Relaxed crystal structures

AgF2 (R-3m), relaxed in r2SCAN:
{"group": "R-3m", "cell": {"a": 3.613, "c": 10.657}, "sites": [["Ag", "3a", 0, 0, 0], ["F", "6c", 0, 0, 0.2558]]}
